Relaxed structures: Fm-3m Rh(110) on R3c BiAlO3(11-20)

4 cells of Rh(110) on 1 of BiAlO3(11-20), with [1-10] along [1-10-1]; the film is strained by +0.7% and −0.3% in the plane and +0.1% along its normal. The learned potential PET-MAD placed the film on the substrate, for up to three pairs of terminations. DFT then relaxed up to 6 Å on each side of the interface, with the rest of the substrate held and the rest of the film rigid, and the same atoms of each slab alone.

The interface (Al14Bi14O42Rh36), relaxed in r2SCAN+rVV10:
106
Lattice="5.3878 0 0 0.0728 7.5934 0 0 0 44.8" pbc="T T F"
O 2.088 2.393 7.009
O 1.519 5.845 7.189
Bi 0.89 3.89 7.798
O 3.318 0.109 7.864
Bi 0.171 0.002 8.247
Al 3.016 1.836 8.394
Al 2.897 6.042 8.444
O 2.832 4.226 8.71
O 4.528 1.928 9.388
O 4.516 6.167 9.512
O 1.698 6.447 9.717
O 1.822 1.906 9.762
O 0.555 4.067 10.706
Al 0.255 2.152 10.878
Bi 2.764 3.925 11.011
Al 0.34 5.932 10.962
Bi 2.682 0.223 11.147
O 0.401 0.295 11.313
O 1.914 5.855 12.201
O 4.4 2.397 12.254
O 1.726 2.326 12.354
O 4.619 5.865 12.48
O 3.153 0.262 13.455
Bi 0.063 0.044 13.669
Al 3.023 2.116 13.669
Bi 0.099 3.841 13.669
Al 3.06 5.913 13.669
O 3.189 4.058 13.883
O 4.582 2.068 14.858
O 1.712 6.168 14.942
O 4.406 6.168 15.072
O 1.888 2.068 15.156
O 0.495 4.058 16.131
Bi 2.757 0.044 16.345
Al 0.329 2.116 16.345
Bi 2.793 3.841 16.345
Al 0.366 5.913 16.345
O 0.459 0.262 16.559
O 1.925 5.865 17.533
O 4.37 2.372 17.618
O 1.676 2.372 17.747
O 4.619 5.865 17.832
O 3.153 0.262 18.806
Bi 0.063 0.044 19.02
Al 3.023 2.116 19.02
Bi 0.099 3.841 19.02
Al 3.06 5.913 19.02
O 3.189 4.058 19.234
O 4.575 2.033 20.232
O 1.758 6.166 20.345
O 4.427 6.191 20.395
O 1.891 1.998 20.5
O 0.475 4.055 21.369
Bi 2.652 0.185 21.553
Bi 2.758 3.963 21.653
Al 0.256 2.142 21.814
Al 0.281 5.945 21.753
O 0.485 0.252 21.941
O 1.781 5.593 22.999
O 1.657 2.504 23.092
O 4.33 2.48 23.058
O 4.425 5.61 23.11
Al 3.009 1.977 24.088
O 2.962 0.278 24.247
Al 3.027 6.137 24.286
Bi 0.279 4.394 24.511
O 1.633 5.81 25.451
O 4.176 5.554 25.575
Bi 0.257 0.686 25.747
O 2.963 2.821 25.65
Rh 1.633 2.607 27.218
Rh 4.248 2.614 27.24
Rh 1.642 6.407 27.337
Rh 4.296 6.42 27.329
Rh 0.217 0.718 28.606
Rh 2.912 0.7 28.608
Rh 0.259 4.494 28.558
Rh 2.953 4.51 28.643
Rh 1.58 2.612 29.893
Rh 4.292 2.608 29.891
Rh 1.617 6.41 29.916
Rh 4.321 6.412 29.914
Rh 0.222 0.714 31.279
Rh 2.915 0.715 31.277
Rh 0.258 4.509 31.268
Rh 2.952 4.508 31.279
Rh 1.587 2.611 32.615
Rh 4.28 2.611 32.615
Rh 1.623 6.408 32.615
Rh 4.317 6.408 32.615
Rh 0.221 0.713 33.907
Rh 2.915 0.713 33.907
Rh 0.258 4.51 33.907
Rh 2.952 4.51 33.907
Rh 1.589 2.613 35.277
Rh 4.283 2.613 35.277
Rh 1.625 6.41 35.277
Rh 4.319 6.41 35.277
Rh 0.223 0.713 36.636
Rh 2.917 0.713 36.636
Rh 0.259 4.51 36.636
Rh 2.953 4.51 36.636
Rh 1.592 2.609 37.835
Rh 4.285 2.609 37.835
Rh 1.628 6.406 37.835
Rh 4.322 6.406 37.835

The strained slab of Fm-3m Rh(110) alone (Rh36), relaxed in r2SCAN+rVV10:
36
Lattice="5.3878 0 0 0.0728 7.5934 0 0 0 24" pbc="T T F"
Rh 1.574 2.63 6.77
Rh 4.268 2.63 6.77
Rh 1.61 6.427 6.77
Rh 4.304 6.427 6.77
Rh 0.208 0.732 7.981
Rh 2.902 0.732 7.981
Rh 0.245 4.528 7.981
Rh 2.939 4.528 7.981
Rh 1.573 2.63 9.329
Rh 4.267 2.63 9.329
Rh 1.61 6.427 9.329
Rh 4.303 6.427 9.329
Rh 0.208 0.732 10.685
Rh 2.902 0.732 10.685
Rh 0.244 4.529 10.685
Rh 2.938 4.529 10.685
Rh 1.573 2.63 12.011
Rh 4.266 2.63 12.011
Rh 1.609 6.427 12.011
Rh 4.303 6.427 12.011
Rh 0.208 0.732 13.303
Rh 2.901 0.732 13.303
Rh 0.244 4.529 13.303
Rh 2.938 4.529 13.303
Rh 1.575 2.632 14.673
Rh 4.269 2.632 14.673
Rh 1.611 6.429 14.673
Rh 4.305 6.429 14.673
Rh 0.209 0.732 16.032
Rh 2.903 0.732 16.032
Rh 0.246 4.529 16.032
Rh 2.939 4.529 16.032
Rh 1.578 2.628 17.231
Rh 4.272 2.628 17.231
Rh 1.614 6.425 17.231
Rh 4.308 6.425 17.231

The interface (Al14Bi14O42Rh36), relaxed in r2SCAN+rVV10:
106
Lattice="5.3878 0 0 0.0728 7.5934 0 0 0 44.8" pbc="T T F"
O 4.513 5.861 7.094
O 1.227 2.212 7.249
Bi 5.332 0.047 7.996
O 3.182 0.384 7.966
Bi 0.197 3.829 8.214
Al 2.711 2.104 8.288
O 3.005 3.985 8.309
Al 3.206 5.832 8.335
O 4.566 2.132 9.329
O 1.723 6.189 9.374
O 4.385 6.183 9.693
O 1.884 2.035 9.875
O 0.515 4.073 10.642
Bi 2.764 0.033 10.889
Al 0.294 2.102 10.879
Al 0.363 5.932 10.891
Bi 2.787 3.825 10.959
O 0.445 0.254 11.138
O 1.926 5.852 12.069
O 4.35 2.374 12.158
O 1.647 2.416 12.356
O 4.619 5.865 12.395
O 3.153 0.262 13.369
Bi 0.063 0.044 13.583
Al 3.023 2.116 13.583
Bi 0.099 3.841 13.583
Al 3.06 5.913 13.583
O 3.189 4.058 13.797
O 4.582 2.068 14.772
O 1.712 6.168 14.856
O 4.406 6.168 14.986
O 1.888 2.068 15.07
O 0.495 4.058 16.045
Bi 2.757 0.044 16.259
Al 0.329 2.116 16.259
Bi 2.793 3.841 16.259
Al 0.366 5.913 16.259
O 0.459 0.262 16.473
O 1.925 5.865 17.448
O 4.37 2.372 17.532
O 1.676 2.372 17.661
O 4.619 5.865 17.746
O 3.153 0.262 18.721
Bi 0.063 0.044 18.935
Al 3.023 2.116 18.935
Bi 0.099 3.841 18.935
Al 3.06 5.913 18.935
O 3.189 4.058 19.148
O 4.574 2.033 20.147
O 1.757 6.166 20.256
O 4.428 6.188 20.31
O 1.891 1.995 20.413
O 0.479 4.052 21.284
Bi 2.654 0.181 21.467
Bi 2.763 3.958 21.567
Al 0.26 2.138 21.727
Al 0.285 5.941 21.667
O 0.487 0.248 21.855
O 1.791 5.591 22.906
O 1.664 2.496 23.004
O 4.338 2.478 22.977
O 4.434 5.602 23.026
Al 3.014 1.968 24.003
O 2.975 0.269 24.16
Al 3.031 6.128 24.198
Bi 0.281 4.381 24.425
O 1.63 5.809 25.357
O 4.169 5.527 25.488
O 2.965 2.803 25.569
Bi 0.257 0.658 25.662
Rh 1.635 2.577 27.134
Rh 4.251 2.584 27.156
Rh 4.298 6.391 27.244
Rh 1.644 6.374 27.255
Rh 0.22 0.687 28.522
Rh 2.914 0.668 28.525
Rh 0.261 4.463 28.474
Rh 2.956 4.479 28.559
Rh 1.582 2.581 29.809
Rh 4.295 2.575 29.806
Rh 1.62 6.377 29.833
Rh 4.324 6.38 29.83
Rh 0.225 0.682 31.195
Rh 2.918 0.682 31.193
Rh 0.26 4.477 31.184
Rh 2.955 4.476 31.196
Rh 1.589 2.579 32.532
Rh 4.283 2.579 32.532
Rh 1.626 6.376 32.532
Rh 4.32 6.376 32.532
Rh 0.224 0.681 33.824
Rh 2.918 0.681 33.824
Rh 0.261 4.477 33.824
Rh 2.955 4.477 33.824
Rh 1.592 2.581 35.194
Rh 4.286 2.581 35.194
Rh 1.628 6.378 35.194
Rh 4.322 6.378 35.194
Rh 0.226 0.681 36.552
Rh 2.92 0.681 36.552
Rh 0.262 4.478 36.552
Rh 2.956 4.478 36.552
Rh 1.595 2.577 37.752
Rh 4.288 2.577 37.752
Rh 1.631 6.374 37.752
Rh 4.325 6.374 37.752

The interface (Al14Bi14O42Rh36), relaxed in r2SCAN+rVV10:
106
Lattice="5.3878 0 0 0.0728 7.5934 0 0 0 44.8" pbc="T T F"
O 4.176 2.322 7.013
O 4.414 5.783 7.177
Bi 5.238 3.905 7.91
Bi 5.234 0.099 8.088
O 3.051 0.223 8.076
Al 3.12 2.039 8.476
Al 3.126 5.962 8.515
O 3.176 4.07 8.621
O 1.669 6.189 9.533
O 4.565 1.868 9.555
O 1.837 2.037 9.73
O 4.433 6.305 9.74
O 0.485 4.061 10.742
Bi 2.72 0.138 11.044
Al 0.309 2.127 10.951
Bi 2.724 3.9 11.04
Al 0.368 5.93 10.956
O 0.496 0.266 11.288
O 1.932 5.84 12.163
O 4.388 2.368 12.274
O 1.702 2.361 12.36
O 4.619 5.865 12.47
O 3.153 0.262 13.445
Bi 0.063 0.044 13.659
Al 3.023 2.116 13.659
Bi 0.099 3.841 13.659
Al 3.06 5.913 13.659
O 3.189 4.058 13.872
O 4.582 2.068 14.847
O 1.712 6.168 14.932
O 1.888 2.068 15.145
O 4.406 6.168 15.061
O 0.495 4.058 16.12
Bi 2.757 0.044 16.334
Al 0.329 2.116 16.334
Bi 2.793 3.841 16.334
Al 0.366 5.913 16.334
O 0.459 0.262 16.548
O 1.925 5.865 17.523
O 4.37 2.372 17.607
O 1.676 2.372 17.737
O 4.619 5.865 17.821
O 3.153 0.262 18.796
Bi 0.063 0.044 19.01
Al 3.023 2.116 19.01
Bi 0.099 3.841 19.01
Al 3.06 5.913 19.01
O 3.189 4.058 19.224
O 4.569 2.033 20.227
O 1.725 6.134 20.288
O 4.44 6.177 20.429
O 1.863 2.067 20.483
O 0.42 4.059 21.428
Bi 2.817 0.171 21.637
Al 0.311 2.182 21.717
Bi 2.697 3.949 21.665
Al 0.372 5.91 21.723
O 0.59 0.275 21.936
O 1.906 5.71 22.832
O 4.425 1.922 23.062
O 1.633 2.461 23.073
O 4.687 6.185 23.257
O 2.567 0.225 23.948
Al 3.04 2.275 24.143
Al 3.141 5.86 24.127
Bi 0.338 0.333 24.161
O 3.398 4.061 24.328
Bi 0.183 4.067 25.67
O 3.067 1.848 25.875
O 3.099 6.24 25.884
Rh 1.724 2.154 27.296
Rh 4.415 2.161 27.287
Rh 1.752 5.983 27.292
Rh 4.453 5.987 27.292
Rh 0.356 0.274 28.581
Rh 0.4 4.07 28.603
Rh 3.039 0.273 28.673
Rh 3.087 4.071 28.66
Rh 1.71 2.18 29.935
Rh 4.417 2.172 29.926
Rh 1.746 5.962 29.935
Rh 4.453 5.967 29.928
Rh 0.351 0.274 31.289
Rh 3.047 0.274 31.304
Rh 0.388 4.07 31.296
Rh 3.082 4.071 31.304
Rh 1.718 2.172 32.632
Rh 4.412 2.172 32.632
Rh 1.754 5.968 32.632
Rh 4.448 5.968 32.632
Rh 0.353 0.273 33.925
Rh 3.047 0.273 33.925
Rh 0.39 4.07 33.925
Rh 3.083 4.07 33.925
Rh 1.72 2.174 35.294
Rh 4.414 2.174 35.294
Rh 1.757 5.97 35.294
Rh 4.451 5.97 35.294
Rh 0.355 0.274 36.653
Rh 3.048 0.274 36.653
Rh 0.391 4.071 36.653
Rh 3.085 4.071 36.653
Rh 1.723 2.17 37.852
Rh 4.417 2.17 37.852
Rh 1.76 5.966 37.852
Rh 4.454 5.966 37.852
